Relaxed crystal structures

Pb2O(SeO4) (C2/m), relaxed in r2SCAN:
{"group": "C2/m", "cell": {"a": 14.094, "b": 5.75, "c": 7.209, "beta": 114.63}, "sites": [["Pb", "4i", 0.0186, 0, 0.2632], ["Pb", "4i", 0.3579, 0, 0.8894], ["Se", "4i", 0.3325, 0, 0.3404], ["O", "4g", 0, 0.2465, 0], ["O", "4i", 0.2091, 0, 0.3057], ["O", "4i", 0.4092, 0, 0.587], ["O", "8j", 0.1458, 0.2686, 0.7719]]}

LiPb2F5 (C2/m), relaxed in r2SCAN:
{"group": "C2/m", "cell": {"a": 13.662, "b": 5.305, "c": 7.312, "beta": 114.49}, "sites": [["Pb", "4i", 0.0274, 0, 0.2845], ["Pb", "4i", 0.3233, 0, 0.8862], ["Li", "4i", 0.3393, 0, 0.3485], ["F", "4g", 0, 0.2452, 0], ["F", "4i", 0.1913, 0, 0.2512], ["F", "4i", 0.4056, 0, 0.6204], ["F", "8j", 0.1428, 0.2487, 0.8122]]}

CsPb2F5 (I4/mcm), relaxed in r2SCAN:
{"group": "I4/mcm", "cell": {"a": 7.072, "c": 13.183}, "sites": [["Cs", "4a", 0, 0, 0.25], ["Pb", "8h", 0.1678, 0.6678, 0], ["F", "4c", 0, 0, 0], ["F", "16l", 0.1601, 0.6601, 0.3861]]}

CsPb2F5 (I4/mmm), relaxed in r2SCAN:
{"group": "I4/mmm", "cell": {"a": 4.731, "c": 13.843}, "sites": [["Cs", "2b", 0, 0, 0.5], ["Pb", "4e", 0, 0, 0.1675], ["F", "2a", 0, 0, 0], ["F", "8g", 0, 0.5, 0.1391]]}

Cs3Pb2F11 (I4/mmm), relaxed in r2SCAN:
{"group": "I4/mmm", "cell": {"a": 6.352, "c": 17.879}, "sites": [["Cs", "2b", 0, 0, 0.5], ["Cs", "4d", 0, 0.5, 0.25], ["Pb", "4e", 0, 0, 0.1198], ["F", "2a", 0, 0, 0], ["F", "4e", 0, 0, 0.2366], ["F", "16m", 0.2289, 0.2289, 0.1196]]}

CsPb2Cl5 (I4/mcm), relaxed in r2SCAN:
{"group": "I4/mcm", "cell": {"a": 8.145, "c": 15.046}, "sites": [["Cs", "4a", 0, 0, 0.25], ["Pb", "8h", 0.1675, 0.6675, 0], ["Cl", "4c", 0, 0, 0], ["Cl", "16l", 0.1547, 0.6547, 0.3766]]}

Rb3Pb2F11 (I4/mmm), relaxed in r2SCAN:
{"group": "I4/mmm", "cell": {"a": 6.081, "c": 17.372}, "sites": [["Rb", "2b", 0, 0, 0.5], ["Rb", "4d", 0, 0.5, 0.25], ["Pb", "4e", 0, 0, 0.1227], ["F", "2a", 0, 0, 0], ["F", "4e", 0, 0, 0.2425], ["F", "16m", 0.2389, 0.2389, 0.1228]]}
